Relaxed structures: R-3m LaCuO2(01-12) on C2/m Ga2O3(100)

3 cells of LaCuO2(01-12) on 4 of Ga2O3(100), with [01-1-1] along [010]; the film is strained by +1.0% and +0.4% in the plane and −0.7% along its normal. The learned potential PET-MAD placed the film on the substrate, for up to three pairs of terminations. DFT then relaxed up to 6 Å on each side of the interface, with the rest of the substrate held and the rest of the film rigid, and the same atoms of each slab alone.

The strained slab of R-3m LaCuO2(01-12) alone (18 Cu, 18 La and 36 O atoms), relaxed in r2SCAN+rVV10:
72
Lattice="6.0793 0 0 0 11.6139 0 0 0 30.24" pbc="T T F"
O 4.427 2.43 7.054
O 4.427 6.302 7.053
O 4.426 10.174 7.054
La 3.231 0.497 7.546
La 3.234 4.367 7.548
La 3.233 8.239 7.547
Cu 0.041 2.431 7.605
Cu 0.041 6.303 7.604
Cu 0.04 10.174 7.606
O 1.765 2.432 8.091
O 1.766 6.302 8.09
O 1.764 10.174 8.092
O 3.213 0.496 9.89
O 3.212 4.367 9.891
O 3.213 8.237 9.89
Cu 4.893 0.496 10.523
La 1.82 2.432 10.511
Cu 4.892 4.367 10.525
La 1.818 6.303 10.511
Cu 4.893 8.238 10.523
La 1.821 10.175 10.511
O 0.489 0.496 11.154
O 0.488 4.367 11.155
O 0.489 8.239 11.154
O 1.918 2.424 12.952
O 1.918 6.295 12.952
O 1.918 10.166 12.952
La 0.573 0.503 13.588
Cu 3.61 2.441 13.585
La 0.573 4.375 13.588
Cu 3.61 6.312 13.585
La 0.573 8.246 13.588
Cu 3.61 10.183 13.585
O 5.299 2.454 14.224
O 5.299 6.325 14.224
O 5.299 10.197 14.224
O 0.7 0.488 16.019
O 0.7 4.359 16.019
O 0.7 8.23 16.019
Cu 2.392 0.505 16.652
La 5.435 2.439 16.655
Cu 2.392 4.376 16.652
La 5.435 6.31 16.655
Cu 2.392 8.248 16.652
La 5.435 10.182 16.655
O 4.082 0.518 17.29
O 4.082 4.39 17.29
O 4.082 8.261 17.29
O 5.499 2.447 19.076
O 5.499 6.318 19.076
O 5.499 10.189 19.076
La 4.17 0.509 19.721
Cu 1.105 2.442 19.702
La 4.17 4.38 19.721
Cu 1.105 6.313 19.702
La 4.17 8.252 19.721
Cu 1.105 10.185 19.702
O 2.788 2.443 20.35
O 2.788 6.315 20.35
O 2.788 10.186 20.35
O 4.23 0.509 22.116
O 4.23 4.38 22.116
O 4.23 8.251 22.116
Cu 5.961 0.505 22.597
Cu 5.961 4.376 22.597
Cu 5.961 8.247 22.597
La 2.773 2.443 22.693
La 2.773 6.315 22.693
La 2.773 10.186 22.693
O 1.579 0.512 23.148
O 1.579 4.383 23.148
O 1.579 8.255 23.148
